Relaxed structures: Fm-3m LiCl(100) on P4/nmm Ba2OTe(001)

2 cells of LiCl(100) on 1 of Ba2OTe(001), with [010] along [100]; the film is strained by −0.8% and −0.8% in the plane and +0.8% along its normal. The learned potential PET-MAD placed the film on the substrate, for up to three pairs of terminations. DFT then relaxed up to 6 Å on each side of the interface, with the rest of the substrate held and the rest of the film rigid, and the same atoms of each slab alone.

The interface (8 Ba, 16 Cl, 16 Li, 4 O and 4 Te atoms), relaxed in r2SCAN+rVV10:
48
Lattice="5.0417 0 0 0 5.0417 0 0 0 51.2" pbc="T T F"
Ba 0.003 2.524 6.831
Te 2.523 0.003 7.153
O 0.005 2.526 9.211
Ba 5.036 0 10.117
Ba 2.514 2.521 10.113
O 2.521 0 10.994
Te 0 2.521 13.078
Ba 2.521 0 13.432
Ba 0 2.521 16.747
Te 2.521 0 17.101
O 0 2.521 19.186
Ba 5.04 0.003 20.078
Ba 2.52 2.526 20.078
O 2.518 0.008 21.006
Te 5.036 2.532 22.949
Ba 2.517 0.01 23.386
Li 5.026 2.547 25.815
Cl 5.021 0.03 26.316
Cl 2.503 2.555 26.316
Li 2.495 0.036 26.781
Li 5.02 0.035 28.974
Li 2.5 2.557 28.975
Cl 5.021 2.555 29.004
Cl 2.5 0.035 29.062
Li 2.499 0.036 31.572
Cl 5.02 0.036 31.572
Cl 2.499 2.557 31.572
Li 5.02 2.557 31.572
Cl 2.499 0.036 34.133
Li 5.02 0.036 34.133
Li 2.499 2.557 34.133
Cl 5.02 2.557 34.133
Li 2.499 0.036 36.694
Cl 5.02 0.036 36.694
Cl 2.499 2.557 36.694
Li 5.02 2.557 36.694
Cl 2.499 0.036 39.254
Li 5.02 0.036 39.254
Li 2.499 2.557 39.254
Cl 5.02 2.557 39.254
Cl 5.02 0.035 41.787
Cl 2.499 2.555 41.787
Li 2.508 0.041 41.853
Li 5.029 2.562 41.853
Li 5.023 0.039 44.226
Li 2.502 2.56 44.226
Cl 2.502 0.035 44.404
Cl 5.023 2.556 44.404

The strained slab of Fm-3m LiCl(100) alone (16 Cl and 16 Li atoms), relaxed in r2SCAN+rVV10:
32
Lattice="5.0417 0 0 0 5.0417 0 0 0 32" pbc="T T F"
Cl 5.02 0.046 7.009
Cl 2.502 2.567 7.009
Li 2.498 0.05 7.2
Li 5.022 2.57 7.198
Li 5.018 0.048 9.547
Li 2.496 2.569 9.545
Cl 2.499 0.047 9.625
Cl 5.02 2.568 9.626
Li 2.499 0.048 12.16
Cl 5.02 0.048 12.16
Cl 2.499 2.569 12.16
Li 5.02 2.569 12.16
Cl 2.499 0.048 14.72
Li 5.02 0.048 14.72
Li 2.499 2.569 14.72
Cl 5.02 2.569 14.72
Li 2.499 0.048 17.281
Cl 5.02 0.048 17.281
Cl 2.499 2.569 17.281
Li 5.02 2.569 17.281
Cl 2.499 0.048 19.842
Li 5.02 0.048 19.842
Li 2.499 2.569 19.842
Cl 5.02 2.569 19.842
Cl 5.019 0.046 22.374
Li 2.507 0.053 22.441
Cl 2.499 2.567 22.374
Li 5.028 2.574 22.441
Li 5.022 0.051 24.814
Li 2.502 2.572 24.814
Cl 2.501 0.047 24.991
Cl 5.022 2.568 24.991
